Relaxed crystal structures

K3Au3P2 (R-3m), relaxed in r2SCAN+rVV10:
{"group": "R-3m", "cell": {"a": 6.063, "c": 19.563}, "sites": [["K", "3a", 0, 0, 0], ["K", "6c", 0, 0, 0.4128], ["Au", "9d", 0.5, 0, 0.5], ["P", "6c", 0, 0, 0.2509]]}

Cs3Au3Sb2 (R-3m), relaxed in r2SCAN+rVV10:
{"group": "R-3m", "cell": {"a": 6.691, "c": 22.205}, "sites": [["Cs", "3a", 0, 0, 0], ["Cs", "6c", 0, 0, 0.4176], ["Au", "9d", 0.5, 0, 0.5], ["Sb", "6c", 0, 0, 0.2488]]}

Cs3Au3As2 (R-3m), relaxed in r2SCAN+rVV10:
{"group": "R-3m", "cell": {"a": 6.515, "c": 21.104}, "sites": [["Cs", "3a", 0, 0, 0], ["Cs", "6c", 0, 0, 0.4129], ["Au", "9d", 0.5, 0, 0.5], ["As", "6c", 0, 0, 0.2442]]}

Cs2Au3TlAs2 (R-3m), relaxed in r2SCAN+rVV10:
{"group": "R-3m", "cell": {"a": 6.406, "c": 20.838}, "sites": [["Tl", "3a", 0, 0, 0], ["Cs", "6c", 0, 0, 0.4117], ["Au", "9d", 0.5, 0, 0.5], ["As", "6c", 0, 0, 0.2468]]}

Cs3Au3Bi2 (R-3m), relaxed in r2SCAN+rVV10:
{"group": "R-3m", "cell": {"a": 6.72, "c": 22.558}, "sites": [["Cs", "3a", 0, 0, 0], ["Cs", "6c", 0, 0, 0.4195], ["Au", "9d", 0.5, 0, 0.5], ["Bi", "6c", 0, 0, 0.2526]]}

CsAu2Te (R-3m), relaxed in r2SCAN+rVV10:
{"group": "R-3m", "cell": {"a": 6.099, "c": 26.839}, "sites": [["Au", "3a", 0, 0, 0], ["Cs", "6c", 0, 0, 0.3866], ["Au", "9d", 0.5, 0, 0.5], ["Te", "6c", 0, 0, 0.2389]]}

Cs3Au3As2 (Cmce), relaxed in r2SCAN+rVV10:
{"group": "Cmce", "cell": {"a": 7.011, "b": 19.842, "c": 7.831}, "sites": [["Cs", "4b", 0.5, 0, 0], ["Cs", "8f", 0, 0.3006, 0.1044], ["Au", "4a", 0, 0, 0], ["Au", "8e", 0.25, 0.13, 0.25], ["As", "8f", 0, 0.1243, 0.025]]}

Cs3Au3As2 (P63mc), relaxed in r2SCAN+rVV10:
{"group": "P6_3mc", "cell": {"a": 6.49, "c": 15.908}, "sites": [["Cs", "2a", 0, 0, 0.437], ["Cs", "2b", "1/3", "2/3", 0.364], ["Cs", "2b", "1/3", "2/3", 0.1162], ["Au", "6c", 0.8248, 0.1752, 0.2517], ["As", "2a", 0, 0, 0.1581], ["As", "2b", "1/3", "2/3", 0.8658]]}
